Relaxed crystal structures

TmGaS3 (Ama2), relaxed in HSE06+D3:
{"group": "Ama2", "cell": {"a": 3.8, "b": 20.033, "c": 6.201}, "sites": [["Tm", "4b", 0.25, 0.1685, 0], ["Ga", "4b", 0.25, 0.384, 0.0614], ["S", "4b", 0.25, 0.0694, 0.7084], ["S", "4b", 0.25, 0.2805, 0.2349], ["S", "4b", 0.25, 0.3945, 0.7053]]}

BiGaS3 (Ama2), relaxed in HSE06+D3:
{"group": "Ama2", "cell": {"a": 3.845, "b": 20.845, "c": 6.076}, "sites": [["Bi", "4b", 0.25, 0.1608, 0], ["Ga", "4b", 0.25, 0.3898, 0.0467], ["S", "4b", 0.25, 0.0664, 0.7075], ["S", "4b", 0.25, 0.2909, 0.2037], ["S", "4b", 0.25, 0.4147, 0.6917]]}

TmGaS3 (P21/m), relaxed in HSE06+D3:
{"group": "P2_1/m", "cell": {"a": 6.206, "b": 3.773, "c": 10.104, "beta": 98.59}, "sites": [["Tm", "2e", 0.0031, 0.25, 0.3315], ["Ga", "2e", 0.4603, 0.25, 0.7822], ["S", "2e", 0.2472, 0.25, 0.57], ["S", "2e", 0.6712, 0.25, 0.1269], ["S", "2e", 0.818, 0.25, 0.7927]]}

TmAlS3 (Ama2), relaxed in HSE06+D3:
{"group": "Ama2", "cell": {"a": 3.799, "b": 19.997, "c": 6.188}, "sites": [["Tm", "4b", 0.25, 0.1683, 0], ["Al", "4b", 0.25, 0.3837, 0.0621], ["S", "4b", 0.25, 0.071, 0.7023], ["S", "4b", 0.25, 0.2817, 0.2312], ["S", "4b", 0.25, 0.3933, 0.7084]]}

BiAlS3 (Ama2), relaxed in HSE06+D3:
{"group": "Ama2", "cell": {"a": 3.842, "b": 20.793, "c": 6.091}, "sites": [["Bi", "4b", 0.25, 0.1613, 0], ["Al", "4b", 0.25, 0.3891, 0.0514], ["S", "4b", 0.25, 0.0678, 0.7024], ["S", "4b", 0.25, 0.291, 0.2035], ["S", "4b", 0.25, 0.4121, 0.6988]]}

YInS3 (Cmc21), relaxed in HSE06+D3:
{"group": "Cmc2_1", "cell": {"a": 4.001, "b": 19.185, "c": 6.461}, "sites": [["Y", "4a", 0, 0.1674, 0], ["In", "4a", 0, 0.3981, 0.0645], ["S", "4a", 0, 0.0546, 0.7346], ["S", "4a", 0, 0.2808, 0.2505], ["S", "4a", 0, 0.3964, 0.6948]]}

InGeS3 (P-31m), relaxed in HSE06+D3:
{"group": "P-31m", "cell": {"a": 6.237, "c": 6.366}, "sites": [["In", "2c", "1/3", "2/3", 0], ["Ge", "2e", 0, 0, 0.1825], ["S", "6k", 0.3447, 0, 0.2638]]}

CuSbS3 (R-3), relaxed in HSE06+D3:
{"group": "R-3", "cell": {"a": 6.217, "c": 17.488}, "sites": [["Cu", "6c", 0, 0, 0.0795], ["Sb", "6c", 0, 0, 0.335], ["S", "18f", 0.0043, 0.3586, 0.915]]}

Cu3SbS4 (Pmn21), relaxed in HSE06+D3:
{"group": "Pmn2_1", "cell": {"a": 7.468, "b": 6.479, "c": 6.207}, "sites": [["Sb", "2a", 0, 0.8326, 0], ["Cu", "2a", 0, 0.1603, 0.5023], ["Cu", "4b", 0.25, 0.3303, 1.0063], ["S", "2a", 0, 0.8282, 0.3807], ["S", "2a", 0, 0.1736, 0.8689], ["S", "4b", 0.2427, 0.3403, 0.3719]]}
